Relaxed point defects in ThInPtLi (F-43m)

Each is one defect in a periodic cell, named by the atoms that it adds and removes. Nearby atoms may have rearranged, and its site needn't be the most stable one. Unless it was free, the lattice is the bulk crystal's, which may come from another functional.

One Th vacancy (In12Li12Pt12Th11, charge -4), loosely relaxed in r2SCAN:
47
Lattice="0 6.9133 -6.9133 0 -6.9133 -6.9133 -10.3699 0 -3.4566" pbc="T T T"
Th -6.967 -0.032 -13.877
In -3.503 0.01 -13.826
Li -1.006 1.002 -12.827
Li -8.63 1.791 -12.166
Pt -8.594 -1.709 -12.055
Li -5.186 -1.718 -12.106
Pt -5.259 1.737 -12.095
Pt -1.72 -1.774 -12.033
Th -6.936 -3.51 -10.411
In -3.446 -3.447 -10.358
Th -10.368 0.004 -10.372
In -6.908 -0.01 -10.362
Th -3.423 0.037 -10.416
In -0.014 -0.001 -10.363
In -3.526 3.449 -10.387
Th -0.114 3.46 -10.37
Th -6.972 3.518 -10.329
Li -9.388 5.933 -9.37
Li -5.181 -5.164 -8.668
Pt -1.706 -5.13 -8.683
Li -1.75 -1.785 -8.716
Li -5.213 1.697 -8.685
Pt -8.638 -5.127 -8.605
Li -8.644 -1.772 -8.627
Pt -5.176 -1.742 -8.634
Pt -8.588 1.693 -8.65
Pt -1.74 1.703 -8.615
Pt -5.182 5.18 -8.636
Li -0.999 5.929 -7.911
Th -3.404 3.501 -6.953
In -6.945 -3.451 -6.922
Th -3.419 -3.508 -6.878
In -0.012 -3.446 -6.918
In -3.485 -0.012 -6.923
In -6.872 3.447 -6.911
In -0.016 3.445 -6.903
Th -10.252 3.454 -6.905
Th -6.939 0.032 -6.847
Pt -8.658 -1.776 -5.231
Li -5.211 -1.751 -5.227
Pt -1.738 -1.704 -5.226
Pt -5.085 1.74 -5.174
Li -1.772 1.773 -5.142
Li -9.388 1.008 -4.472
In -6.904 0.011 -3.469
In -0.009 0.003 -3.472
Th -3.401 -0.043 -3.407

One Th vacancy (In12Li12Pt12Th11, charge -3, atomic moments summing to 0.5 μB), loosely relaxed in r2SCAN:
47
Lattice="0 6.9133 -6.9133 0 -6.9133 -6.9133 -10.3699 0 -3.4566" pbc="T T T"
Th -6.972 -0.008 -13.877
In -3.514 0.018 -13.836
Li -1.003 1.004 -12.818
Li -8.623 1.773 -12.159
Pt -8.581 -1.701 -12.064
Li -5.205 -1.717 -12.113
Pt -5.257 1.741 -12.093
Pt -1.717 -1.779 -12.027
Th -6.929 -3.503 -10.406
In -3.45 -3.45 -10.364
In -6.903 -0.012 -10.364
Th -3.42 0.015 -10.419
In -0.014 0 -10.358
In -3.54 3.446 -10.382
Th -0.118 3.447 -10.373
Th -6.978 3.527 -10.328
Li -9.385 5.931 -9.356
Li -5.177 -5.152 -8.673
Pt -1.697 -5.146 -8.676
Li -1.753 -1.773 -8.706
Li -5.214 1.694 -8.689
Pt -8.641 -5.123 -8.604
Li -8.638 -1.774 -8.626
Pt -5.176 -1.743 -8.632
Pt -8.597 1.696 -8.647
Pt -1.754 1.699 -8.626
Pt -5.192 5.177 -8.63
Li -1.006 5.927 -7.89
Th -3.413 -3.514 -6.878
In -6.935 -3.445 -6.934
In -0.013 -3.444 -6.934
Th -6.937 0.047 -6.851
In -3.492 -0.011 -6.929
Th 0 0.007 -6.916
In -0.011 3.447 -6.929
Th -10.248 3.463 -6.904
In -6.868 3.451 -6.906
Th -3.408 3.489 -6.945
Pt -8.674 -1.761 -5.222
Li -5.197 -1.752 -5.233
Pt -1.73 -1.709 -5.225
Pt -5.083 1.733 -5.166
Li -1.777 1.778 -5.139
Li -9.384 1.011 -4.451
In -6.888 0.001 -3.478
In -0.005 0 -3.494
Th -3.401 -0.058 -3.405

One Pt vacancy (In12Li12Pt11Th12, charge +2), loosely relaxed in r2SCAN:
47
Lattice="0 6.9133 -6.9133 0 -6.9133 -6.9133 -10.3699 0 -3.4566" pbc="T T T"
Th -10.337 0.021 -17.231
Th -7.014 0.103 -13.872
Th -10.257 3.351 -13.87
In -3.467 -0.011 -13.831
Pt -8.567 -1.737 -12.093
Li -5.231 -1.705 -12.145
Pt -1.704 -1.745 -12.136
Pt -5.165 1.702 -12.101
Li -1.806 1.739 -12.097
Li -8.651 1.746 -11.987
In -3.484 -3.453 -10.386
In -6.908 0.009 -10.391
Th -3.448 -0.002 -10.382
In -0.022 -0.007 -10.395
Th -6.884 3.477 -10.365
In -3.444 3.457 -10.37
Th -6.922 -3.467 -10.311
Pt -5.149 -1.696 -8.668
Li -1.792 -1.722 -8.68
Li -5.191 1.703 -8.665
Pt -1.718 1.768 -8.653
Li -1.683 5.156 -8.677
Li -5.076 -5.205 -8.634
Pt -1.75 -5.229 -8.646
Li -8.639 -1.58 -8.626
Pt -8.621 1.732 -8.634
Li -8.682 5.042 -8.635
Pt -5.192 5.216 -8.603
In -6.901 -3.465 -6.952
In -0.025 -3.437 -6.962
Th -3.448 -3.443 -6.902
Th -6.899 0.009 -6.889
In -3.448 0.009 -6.927
Th -0.009 -0.017 -6.912
In -6.923 3.47 -6.914
Th -3.465 3.464 -6.917
In -0.029 3.458 -6.922
Pt -8.696 -1.737 -5.177
Li -5.15 -1.739 -5.195
Li -8.627 1.735 -5.223
Li -1.74 1.747 -5.216
Pt -5.175 1.759 -5.18
Pt -1.682 -1.763 -5.135
In -6.893 -0.013 -3.501
Th -3.435 -0.009 -3.467
In -0.009 -0.015 -3.453
Th -0.009 3.43 -3.433

One Pt vacancy (In12Li12Pt11Th12, charge +1, atomic moments summing to 0.5 μB), loosely relaxed in r2SCAN:
47
Lattice="0 6.9133 -6.9133 0 -6.9133 -6.9133 -10.3699 0 -3.4566" pbc="T T T"
Th -6.998 0.087 -13.878
In -3.474 -0.008 -13.826
Pt -8.561 -1.734 -12.09
Li -5.249 -1.717 -12.138
Pt -1.703 -1.741 -12.131
Pt -5.159 1.706 -12.094
Li -1.805 1.737 -12.103
Li -8.646 1.742 -12.015
In -3.484 -3.457 -10.384
In -6.915 0.005 -10.386
Th -3.447 -0.005 -10.378
In 0 -0.005 -10.387
Th -6.889 3.467 -10.375
In -3.446 3.456 -10.37
Th -10.325 -6.867 -10.313
Th -6.947 -3.496 -10.303
Th -0.009 -3.466 -10.347
Pt -5.157 -1.704 -8.665
Li -1.773 -1.726 -8.677
Li -5.191 1.708 -8.672
Li -8.667 5.062 -8.654
Li -1.669 5.165 -8.673
Li -5.091 -5.202 -8.643
Pt -1.746 -5.222 -8.637
Li -8.646 -1.6 -8.643
Pt -8.628 1.729 -8.636
Pt -1.718 1.768 -8.647
Pt -5.191 5.199 -8.603
Th -10.268 -3.543 -6.968
In -6.913 -3.463 -6.931
In -0.009 -3.453 -6.938
Th -3.447 -3.445 -6.907
Th -6.894 0 -6.896
In -3.454 0.014 -6.924
Th -0.009 -0.007 -6.924
In -6.925 3.463 -6.908
Th -3.459 3.461 -6.918
In -0.014 3.457 -6.923
Pt -8.691 -1.73 -5.178
Li -5.162 -1.732 -5.203
Li -8.631 1.73 -5.244
Li -1.735 1.747 -5.212
Pt -5.174 1.754 -5.178
Pt -1.689 -1.751 -5.14
In -6.911 -0.002 -3.479
Th -3.44 -0.012 -3.461
In -0.005 -0.006 -3.451

One interstitial Th atom (In12Li12Pt12Th13, charge +4), loosely relaxed in r2SCAN:
49
Lattice="0 6.9133 -6.9133 0 -6.9133 -6.9133 -10.3699 0 -3.4566" pbc="T T T"
Th -7.11 0.031 -13.726
In -3.678 0.117 -13.396
Pt -8.726 -1.675 -12.112
Li -5.325 -1.715 -12.061
Pt -1.816 -1.621 -12.114
Li -1.867 1.771 -12.023
Li -8.75 1.878 -11.992
Pt -5.323 1.893 -12.045
In -3.489 -3.281 -10.471
Th -0.097 -3.418 -10.371
Th -7.074 -3.311 -10.412
In -0.136 0.036 -10.389
In -7.01 0.102 -10.331
Th -6.987 3.559 -10.288
In -3.542 3.569 -10.317
Th -3.572 0.113 -10.249
Li -1.285 4.666 -8.809
Pt -8.643 -5.195 -8.739
Th -5.239 -5.176 -8.664
Pt -1.945 -5.122 -8.7
Li -1.778 -1.675 -8.687
Pt -1.731 1.841 -8.657
Pt -5.252 -1.705 -8.601
Li -8.809 -1.531 -8.633
Pt -8.737 1.768 -8.65
Li -5.331 1.84 -8.639
Li -8.798 5.287 -8.625
Pt -5.235 5.416 -8.618
Li -2.632 6.183 -8.382
Th -10.353 -3.515 -7.074
In -0.1 -3.433 -6.998
In -3.56 0.108 -6.985
Th -0.11 -6.831 -6.94
Th -6.998 0.089 -6.928
Th -0.081 0.059 -6.939
In -7.015 3.541 -6.944
In -0.041 3.504 -6.855
Th -3.553 3.552 -6.949
In -7.066 -3.325 -6.841
Th -3.454 -3.319 -6.84
Li -5.36 -1.778 -5.27
Li -1.749 1.851 -5.309
Pt -8.765 -1.731 -5.212
Pt -1.725 -1.689 -5.199
Li -8.703 1.811 -5.214
Pt -5.309 1.885 -5.209
Th -3.531 0.048 -3.758
In -7.093 -0.019 -3.58
In -0.137 0.052 -3.432

One interstitial Pt atom (In12Li12Pt13Th12, charge +2), loosely relaxed in r2SCAN:
49
Lattice="0 6.9133 -6.9133 0 -6.9133 -6.9133 -10.3699 0 -3.4566" pbc="T T T"
Th -6.909 0.022 -13.825
In -3.433 -0.004 -13.814
Pt -8.698 -1.653 -12.183
Li -5.025 -1.532 -12.243
Pt -1.76 -1.763 -12.127
Li -1.721 1.77 -12.081
Li -8.664 1.706 -11.989
Pt -5.176 1.673 -11.97
Th -6.771 -3.362 -10.717
In -3.428 -3.444 -10.433
In -6.957 0.032 -10.371
In -3.467 3.418 -10.371
Th -3.451 -0.025 -10.34
In -0.105 -0.019 -10.312
Th -0.027 3.463 -10.335
Th -6.914 3.523 -10.221
Li -4.685 -5.477 -8.858
Pt -9.185 -5.277 -8.65
Pt -1.801 -5.164 -8.707
Li -8.451 -1.927 -8.702
Li -5.175 1.685 -8.654
Pt -5.062 5.276 -8.665
Li -1.735 -1.818 -8.649
Pt -5.21 -1.685 -8.643
Pt -8.665 1.717 -8.648
Pt -1.735 1.737 -8.618
Li -1.801 5.116 -8.641
Li -8.807 5.313 -8.646
Pt -6.709 -4.496 -8.406
Th -0.129 -6.906 -6.955
In -0.066 -3.457 -6.972
In -3.436 -0.036 -6.971
In -6.963 3.503 -6.994
Th -3.54 -3.506 -6.923
Th -0.012 -0.054 -6.896
Th -6.953 0.062 -6.901
Th -3.476 3.451 -6.937
In -0.024 3.455 -6.905
In -6.832 -3.116 -6.333
Pt -5.065 1.638 -5.289
Li -1.717 1.783 -5.279
Pt -1.746 -1.826 -5.214
Li -8.783 1.691 -5.187
Pt -8.749 -1.631 -5.1
Li -5.046 -1.589 -5.083
Th -3.32 -0.058 -3.555
In 0.001 -0.012 -3.494
In -6.847 0.082 -3.466
Th -0.016 3.461 -3.476

One interstitial In atom (In13Li12Pt12Th12, charge +1), loosely relaxed in r2SCAN:
49
Lattice="0 6.9133 -6.9133 0 -6.9133 -6.9133 -10.3699 0 -3.4566" pbc="T T T"
Th -10.213 -3.279 -13.944
Th -7.02 0.016 -13.791
In -3.812 -0.35 -13.336
Pt -1.687 -1.708 -12.054
Li -1.936 1.724 -12.081
Li -8.722 1.766 -12.072
Li -5.416 -1.915 -11.965
Pt -8.674 -1.613 -12.031
Pt -5.265 1.825 -11.988
Th -7.061 -3.432 -10.369
In -3.475 -3.421 -10.382
In -6.978 0.041 -10.355
In -0.103 0.085 -10.386
Th -6.994 3.511 -10.359
In -3.553 3.473 -10.372
Th -3.542 0 -10.255
Pt -1.364 -4.84 -8.952
Li -8.687 5.425 -8.826
Pt -8.785 -5.187 -8.674
In -5.317 -5.183 -8.679
Li -1.683 -1.836 -8.731
Li -8.749 -1.642 -8.689
Pt -8.671 1.731 -8.717
Li -5.308 1.803 -8.669
Pt -1.782 1.808 -8.673
Pt -5.205 5.174 -8.661
Li -1.913 5.188 -8.714
Pt -5.299 -1.698 -8.58
Li -2.984 -5.993 -8.106
Th -0.148 -6.854 -6.952
In -3.538 0.036 -6.956
In -6.959 3.496 -6.956
In -0.06 3.522 -6.971
In -7.068 -3.427 -6.891
Th -3.534 -3.382 -6.902
In -0.062 -3.403 -6.921
Th -7.004 0.044 -6.937
Th -0.092 0.058 -6.929
Th -3.497 3.445 -6.898
Li -5.412 -1.768 -5.295
Li -8.815 1.731 -5.252
Pt -5.28 1.786 -5.27
Pt -8.75 -1.669 -5.183
Pt -1.785 -1.706 -5.222
Li -1.659 1.891 -5.073
Th -3.56 -0.012 -3.649
Th -0.078 -3.414 -3.477
In -7.042 0.034 -3.535
In -0.075 0.017 -3.502

One interstitial In atom (In13Li12Pt12Th12, charge -1), relaxed in r2SCAN:
49
Lattice="0 6.9133 -6.9133 0 -6.9133 -6.9133 -10.3699 0 -3.4566" pbc="T T T"
Th -6.948 -0.23 -13.918
Th -0.317 -0.034 -13.864
In -3.559 0.014 -13.811
Pt -1.804 -1.865 -12.11
Pt -8.737 -1.721 -12.12
Li -5.109 -1.591 -12.076
Li -8.408 1.732 -12.138
Li -1.702 1.919 -12.132
Pt -5.23 1.561 -11.962
Th -6.914 -3.544 -10.675
In -3.509 -3.43 -10.365
In -6.965 -0.02 -10.409
Th -3.405 -0.022 -10.396
In -0.059 0.011 -10.388
In -3.453 3.405 -10.413
Th -6.903 3.481 -10.2
Li -4.933 -5.591 -9.073
Pt -8.944 -5.38 -8.844
Pt -5.289 -1.612 -8.762
Li -5.075 1.573 -8.815
Li -8.922 5.315 -8.822
Pt -4.99 5.294 -8.799
Li -8.349 -1.74 -8.693
Pt -8.742 1.696 -8.733
Pt -1.735 1.804 -8.671
Li -1.698 4.881 -8.706
Pt -1.808 -5.01 -8.616
Li -1.77 -1.867 -8.628
In -6.654 -4.338 -7.842
Th -10.22 -3.482 -6.958
In -10.297 -0.075 -6.999
In -3.429 -0.046 -6.984
Th -0.011 -0.035 -6.958
In -0.035 3.414 -6.966
In -6.96 3.473 -6.981
Th -3.635 -3.461 -6.92
In -0.022 -3.457 -6.945
Th -6.896 0.272 -6.896
Th -3.553 3.436 -6.945
In -6.642 -2.536 -6.081
Li -1.745 1.868 -5.331
Pt -1.699 -1.862 -5.234
Li -8.957 1.52 -5.079
Pt -4.915 1.549 -5.054
Pt -8.942 -1.597 -5.046
Li -4.892 -1.348 -4.83
In -7.048 -0.017 -3.502
Th -3.132 -0.014 -3.467
Th -0.024 3.435 -3.48

One interstitial In atom (In13Li12Pt12Th12, charge -3), loosely relaxed in r2SCAN:
49
Lattice="0 6.9133 -6.9133 0 -6.9133 -6.9133 -10.3699 0 -3.4566" pbc="T T T"
Th -6.949 -0.198 -13.898
In -3.583 -0.069 -13.841
Li -1.702 1.92 -12.163
Pt -1.76 -1.973 -12.067
Li -8.712 1.498 -12.113
Pt -8.828 -1.624 -12.04
Li -5.091 -1.536 -11.99
Pt -5.034 1.434 -11.9
Th -6.886 -3.567 -10.753
Th -6.901 3.44 -10.499
In -10.36 -3.444 -10.358
In -6.961 -0.009 -10.449
In -0.054 -0.042 -10.414
In -3.443 3.401 -10.415
In -3.49 -3.451 -10.325
Th -3.322 -0.07 -10.34
Li -5.017 -5.577 -9.032
Li -5.114 1.626 -8.975
Pt -8.974 -5.446 -8.871
Pt -5.288 -1.669 -8.883
Pt -8.746 1.703 -8.939
Pt -5.062 5.242 -8.859
Li -8.806 5.267 -8.916
Li -8.204 -1.623 -8.669
Pt -1.697 1.844 -8.716
Li -1.753 4.727 -8.623
Pt -1.786 -4.968 -8.518
Li -1.776 -1.978 -8.545
In -6.843 -4.257 -7.725
In -7.011 3.676 -7.145
Th -10.196 -3.443 -6.969
In -10.19 -0.037 -7.031
In -3.497 -0.032 -6.987
In -0.026 3.395 -6.987
Th -0.365 6.793 -6.956
Th -3.715 -3.521 -6.906
Th -0.116 -0.061 -6.913
Th -10.318 3.395 -6.904
Th -3.644 3.376 -6.903
Th -6.929 0.662 -6.829
In -6.529 -2.164 -6.286
Pt -1.774 -1.959 -5.256
Li -1.76 1.936 -5.27
Pt -8.907 -1.566 -5.058
Li -9.069 1.505 -4.858
Pt -4.744 1.471 -4.902
Li -4.789 -1.319 -4.775
In -7.003 -0.011 -3.532
Th -3.005 -0.059 -3.333

One interstitial In atom (In13Li12Pt12Th12, charge -2, atomic moments summing to 0.6 μB), loosely relaxed in r2SCAN:
49
Lattice="0 6.9133 -6.9133 0 -6.9133 -6.9133 -10.3699 0 -3.4566" pbc="T T T"
Th -6.947 -0.236 -13.914
In -3.565 -0.071 -13.842
Li -1.688 1.874 -12.155
Pt -1.793 -1.942 -12.117
Pt -8.797 -1.675 -12.053
Li -8.668 1.528 -12.146
Li -5.089 -1.574 -12.004
Pt -5.076 1.432 -11.936
Th -6.894 -3.562 -10.676
Th -6.892 3.452 -10.516
Th -3.339 -0.069 -10.352
In -6.966 -0.027 -10.449
In -0.046 -0.046 -10.416
In -3.437 3.388 -10.425
In -3.476 -3.452 -10.331
Li -5.042 -5.538 -8.983
Li -5.127 1.629 -8.994
Pt -8.945 -5.423 -8.864
Pt -5.279 -1.691 -8.885
Pt -8.729 1.736 -8.919
Li -8.801 5.23 -8.913
Pt -5.053 5.216 -8.854
Pt -1.713 1.822 -8.703
Li -8.225 -1.622 -8.623
Li -1.779 4.78 -8.622
Pt -1.772 -4.985 -8.532
Li -1.775 -1.954 -8.547
In -6.875 -4.273 -7.594
In -7.006 3.648 -7.132
Th -10.234 -3.442 -6.96
In -10.222 -0.024 -7.026
In -3.503 -0.043 -6.98
In -0.039 3.399 -6.995
Th -0.313 6.799 -6.966
Th -3.676 -3.511 -6.893
In -0.006 -3.445 -6.897
Th -0.084 -0.056 -6.932
Th -10.352 3.415 -6.928
Th -3.634 3.362 -6.918
Th -6.928 0.652 -6.843
In -6.475 -2.127 -6.288
Li -1.759 1.882 -5.304
Pt -1.756 -1.906 -5.235
Pt -8.895 -1.582 -5.09
Pt -4.804 1.492 -4.897
Li -9.055 1.564 -4.89
Li -4.772 -1.337 -4.761
In -6.994 -0.021 -3.531
Th -3.061 -0.024 -3.346

One interstitial In atom (In13Li12Pt12Th12, charge +2, atomic moments summing to 0.7 μB), loosely relaxed in r2SCAN:
49
Lattice="0 6.9133 -6.9133 0 -6.9133 -6.9133 -10.3699 0 -3.4566" pbc="T T T"
Th -6.956 -0.234 -13.847
In -3.505 -0.06 -13.847
Th -0.084 0.142 -13.689
Li -8.574 1.808 -12.425
Li -5.16 -1.784 -12.098
Pt -1.727 -1.782 -12.099
Pt -8.654 -1.778 -12.027
Pt -5.074 1.508 -11.874
Li -2.013 1.491 -11.932
Th -10.361 0.161 -10.47
Th -6.919 3.454 -10.483
In -10.288 -3.457 -10.385
In -3.423 -3.511 -10.367
In -6.94 -0.01 -10.399
In -0.018 -0.017 -10.371
In -3.536 3.406 -10.434
Th -0.242 3.46 -10.424
Th -6.888 -3.472 -10.306
Th -3.482 -0.189 -10.269
Li -4.896 -5.614 -9.097
Li -8.859 -1.473 -8.946
Li -8.731 5.078 -8.861
Pt -1.708 -5.262 -8.757
Li -5.149 1.774 -8.817
Pt -1.825 1.711 -8.694
Pt -8.599 1.823 -8.707
Pt -5.185 5.119 -8.727
Li -1.529 -1.675 -8.632
Pt -8.628 -5.133 -8.477
Li -1.641 5.32 -8.502
Pt -5.24 -1.76 -8.434
In -5.951 -4.407 -7.305
In -7.751 -2.668 -6.989
In -10.34 0.032 -6.95
In -0.063 3.5 -6.972
Th -3.181 -3.495 -6.939
In -3.475 0.014 -6.925
Th -6.879 0.216 -6.908
In -6.918 3.444 -6.936
Th -3.471 3.447 -6.936
Th -10.353 3.452 -6.93
Li -5.233 -1.859 -5.514
Pt -1.571 -1.608 -5.38
Li -1.771 1.779 -5.17
Li -8.716 1.684 -5.135
Pt -5.104 1.734 -5.095
Pt -8.836 -1.492 -4.912
Th -3.351 -0.175 -3.589
In -6.93 -0.002 -3.479

Li in place of one Th atom (In12Li13Pt12Th11, charge -3), loosely relaxed in r2SCAN:
48
Lattice="0 6.9133 -6.9133 0 -6.9133 -6.9133 -10.3699 0 -3.4566" pbc="T T T"
Th -6.943 -0.018 -13.851
Li -0.29 -0.035 -13.883
In -3.444 0.006 -13.822
Li -1.384 1.417 -12.398
Li -5.179 -1.709 -12.11
Pt -5.234 1.734 -12.09
Li -8.644 1.757 -12.127
Pt -1.733 -1.761 -12.04
Pt -8.607 -1.704 -12.048
Th -6.925 -3.492 -10.389
In -3.443 -3.445 -10.353
In -6.912 -0.004 -10.36
Th -3.437 0.022 -10.377
In -0.015 0 -10.383
In -3.473 3.454 -10.377
Th -0.045 3.451 -10.371
Th -6.95 3.504 -10.335
Li -9.099 5.678 -9.089
Li -5.18 -5.179 -8.654
Pt -1.72 -5.142 -8.671
Li -1.719 -1.775 -8.697
Pt -8.603 1.701 -8.655
Li -5.21 1.726 -8.677
Pt -8.633 -5.161 -8.625
Li -8.648 -1.747 -8.645
Pt -5.188 -1.735 -8.621
Pt -1.722 1.722 -8.607
Pt -5.168 5.187 -8.623
Li -1.445 5.446 -8.405
In -6.952 -3.457 -6.914
Th -3.437 -3.48 -6.89
In -0.013 -3.48 -6.914
Th -6.932 0.027 -6.864
In -3.479 -0.007 -6.917
Th -0.003 0.007 -6.909
Th -10.282 3.46 -6.906
In -6.905 3.455 -6.904
Th -3.429 3.472 -6.916
In -0.02 3.491 -6.901
Pt -8.654 -1.757 -5.204
Li -5.218 -1.753 -5.212
Pt -1.722 -1.712 -5.212
Pt -5.11 1.735 -5.163
Li -1.737 1.775 -5.149
Li -9.098 1.275 -4.737
In -6.928 0.008 -3.462
Th -3.432 -0.021 -3.434
In -0.014 0.004 -3.437

Li in place of one Th atom (In12Li13Pt12Th11, charge -2, atomic moments summing to 0.5 μB), loosely relaxed in r2SCAN:
48
Lattice="0 6.9133 -6.9133 0 -6.9133 -6.9133 -10.3699 0 -3.4566" pbc="T T T"
Th -6.939 -0.001 -13.848
In -3.453 0.016 -13.834
Li -1.362 1.414 -12.401
Pt -8.597 -1.693 -12.059
Li -5.192 -1.71 -12.118
Li -8.633 1.742 -12.119
Pt -5.234 1.744 -12.087
Pt -1.732 -1.769 -12.032
Th -6.919 -3.48 -10.391
In -3.445 -3.447 -10.354
In -6.905 -0.005 -10.362
Th -3.435 0.005 -10.384
In -0.011 0.001 -10.373
Th -0.044 3.442 -10.372
In -3.48 3.456 -10.371
Th -6.947 3.514 -10.325
Li -9.107 5.699 -9.098
Li -5.175 -5.167 -8.66
Pt -1.714 -5.153 -8.661
Li -1.717 -1.763 -8.685
Pt -8.608 1.705 -8.651
Li -5.207 1.718 -8.684
Pt -8.632 -5.161 -8.627
Li -8.645 -1.743 -8.644
Pt -5.187 -1.732 -8.618
Pt -1.733 1.719 -8.62
Pt -5.173 5.189 -8.617
Li -1.482 5.412 -8.423
Li -0.331 6.844 -6.976
Th -3.429 -3.486 -6.886
In -0.011 -3.474 -6.925
In -6.938 -3.448 -6.925
Th -6.932 0.045 -6.867
In -3.484 -0.005 -6.919
Th -0.002 0.01 -6.907
Th -10.274 3.465 -6.897
In -6.901 3.462 -6.901
Th -3.442 3.462 -6.917
In -0.012 3.494 -6.923
Li -5.207 -1.754 -5.215
Pt -8.675 -1.733 -5.179
Pt -1.708 -1.714 -5.208
Pt -5.112 1.73 -5.157
Li -1.737 1.779 -5.148
Li -9.112 1.26 -4.692
In -6.903 -0.002 -3.467
In -0.009 0.001 -3.459
Th -3.431 -0.033 -3.433

Li in place of one Pt atom (In12Li13Pt11Th12, charge +1), loosely relaxed in r2SCAN:
48
Lattice="0 6.9133 -6.9133 0 -6.9133 -6.9133 -10.3699 0 -3.4566" pbc="T T T"
In -10.346 0.018 -13.867
Th -6.894 -0.029 -13.801
In -3.47 0.007 -13.829
Pt -8.604 -1.739 -12.089
Li -5.099 -1.732 -12.119
Pt -1.72 -1.742 -12.113
Li -8.646 1.734 -12.108
Pt -5.152 1.718 -12.087
Li -1.747 1.742 -12.117
In -3.458 -3.462 -10.37
Th 0.001 -3.453 -10.357
Th -6.884 -3.432 -10.388
Th -10.364 -0.004 -10.381
In -6.92 0.012 -10.377
Th -3.437 0.003 -10.37
Th -6.901 3.458 -10.372
In -3.473 3.456 -10.38
In -10.355 -3.481 -10.344
Li -8.645 -1.7 -8.673
Pt -5.163 -1.698 -8.662
Li -1.727 -1.736 -8.66
Li -5.182 1.715 -8.668
Li -8.648 5.155 -8.673
Li -1.834 5.187 -8.663
Li -8.63 -5.184 -8.64
Li -5.169 -5.187 -8.648
Pt -1.751 -5.193 -8.636
Pt -8.635 1.726 -8.632
Pt -1.724 1.743 -8.634
Pt -5.157 5.164 -8.615
In -6.944 -3.48 -6.948
Th -3.453 -3.437 -6.91
Th -6.907 -0.004 -6.908
In -3.46 0.001 -6.922
In -6.917 3.444 -6.922
Th -3.45 3.443 -6.91
In -0.005 3.447 -6.913
Th -0.018 6.89 -6.937
Pt -8.64 -1.722 -5.171
Li -5.207 -1.717 -5.207
Pt -1.715 -1.718 -5.162
Li -8.642 1.729 -5.212
Pt -5.166 1.731 -5.186
Li -1.724 1.723 -5.205
Th -3.458 -0.006 -3.463
In -0.015 0.013 -3.463
Th -0.007 -3.427 -3.431
In -6.944 0.028 -3.427

Th in place of one Li atom (In12Li11Pt12Th13, charge +2, atomic moments summing to 0.7 μB), loosely relaxed in r2SCAN:
48
Lattice="0 6.9133 -6.9133 0 -6.9133 -6.9133 -10.3699 0 -3.4566" pbc="T T T"
Th -6.902 -0.023 -13.805
In -3.495 -0.019 -13.807
Pt -1.724 -1.753 -12.109
Pt -8.649 -1.736 -12.1
Li -5.21 -1.735 -12.104
Li -8.694 1.682 -12.137
Li -1.724 1.708 -12.126
Pt -5.193 1.772 -12.062
Th -6.921 -3.454 -10.389
In -3.496 -3.453 -10.395
In -6.92 -0.018 -10.4
Th -3.469 -0.025 -10.396
In -0.037 -0.007 -10.372
Th -7.03 3.412 -10.303
In -3.389 3.361 -10.292
Li -5.245 -5.198 -8.677
Li -8.655 -1.723 -8.686
Li -1.727 -1.746 -8.702
Li -5.205 1.727 -8.691
Pt -5.172 5.159 -8.656
Pt -8.661 -5.214 -8.626
Pt -1.671 -5.142 -8.649
Pt -5.19 -1.725 -8.63
Pt -8.645 1.704 -8.644
Pt -1.715 1.737 -8.634
Li -1.757 5.124 -8.601
Li -8.711 5.227 -8.623
In -6.999 -3.531 -6.988
Th -3.406 -3.526 -7
Th -6.993 0.057 -6.976
In -3.418 0.065 -7.01
In -0.013 -3.441 -6.903
Th -0.014 -0.018 -6.914
In -0.042 3.447 -6.938
In -6.927 3.467 -6.894
Th -3.497 3.459 -6.88
Th -0.031 6.901 -6.922
Pt -8.638 -1.734 -5.213
Th -5.206 -1.734 -5.159
Pt -1.785 -1.74 -5.207
Pt -5.18 1.67 -5.168
Li -1.724 1.745 -5.209
Li -8.74 1.763 -5.204
Th -0.011 -3.452 -3.475
In -0.034 -0.035 -3.469
Th -0.004 3.461 -3.476
In -7.037 0.07 -3.405
Th -3.376 0.058 -3.367

Th in place of one Pt atom (In12Li12Pt11Th13, charge -4, atomic moments summing to 1.3 μB), loosely relaxed in r2SCAN:
48
Lattice="0 6.9133 -6.9133 0 -6.9133 -6.9133 -10.3699 0 -3.4566" pbc="T T T"
In -3.481 0.002 -13.821
Th -6.832 -0.078 -13.722
Pt -1.81 -1.839 -12.165
Pt -8.591 -1.761 -12.069
Li -8.685 1.687 -12.127
Li -1.773 1.855 -12.098
Li -5.035 -1.672 -12.02
Pt -5.064 1.668 -11.968
In -3.473 -3.455 -10.373
Th -6.809 -3.417 -10.41
In -3.475 3.448 -10.359
Th -6.935 3.456 -10.408
Th -0.028 -3.432 -10.348
In -0.089 -0.073 -10.292
In -6.93 0.002 -10.35
Th -3.374 0.003 -10.332
Th -0.083 3.499 -10.278
Th -8.696 -5.192 -8.669
Pt -1.829 -5.194 -8.719
Li -8.679 -1.776 -8.661
Pt -5.101 -1.602 -8.679
Li -5.221 1.686 -8.677
Pt -5.143 5.098 -8.663
Li -5.235 -5.277 -8.638
Li -1.824 -1.77 -8.624
Pt -8.649 1.723 -8.64
Li -8.626 5.192 -8.648
Li -1.856 5.175 -8.6
Pt -1.795 1.778 -8.512
In -0.151 -3.403 -6.979
Th -0.055 -6.884 -6.907
Th -3.527 -3.456 -6.925
Th -6.934 -0.045 -6.897
In -3.463 -0.01 -6.896
Th -0.031 -0.044 -6.919
In -6.937 3.44 -6.93
Th -3.517 3.442 -6.894
In -0.028 3.447 -6.881
In -6.86 -3.427 -6.85
Pt -5.153 1.695 -5.274
Pt -8.754 -1.714 -5.153
Li -5.152 -1.721 -5.177
Li -1.771 1.74 -5.217
Li -8.619 1.764 -5.202
Pt -1.844 -1.69 -5.135
In -6.874 -0.073 -3.529
Th -3.509 0.002 -3.46
In -0.054 0.003 -3.468
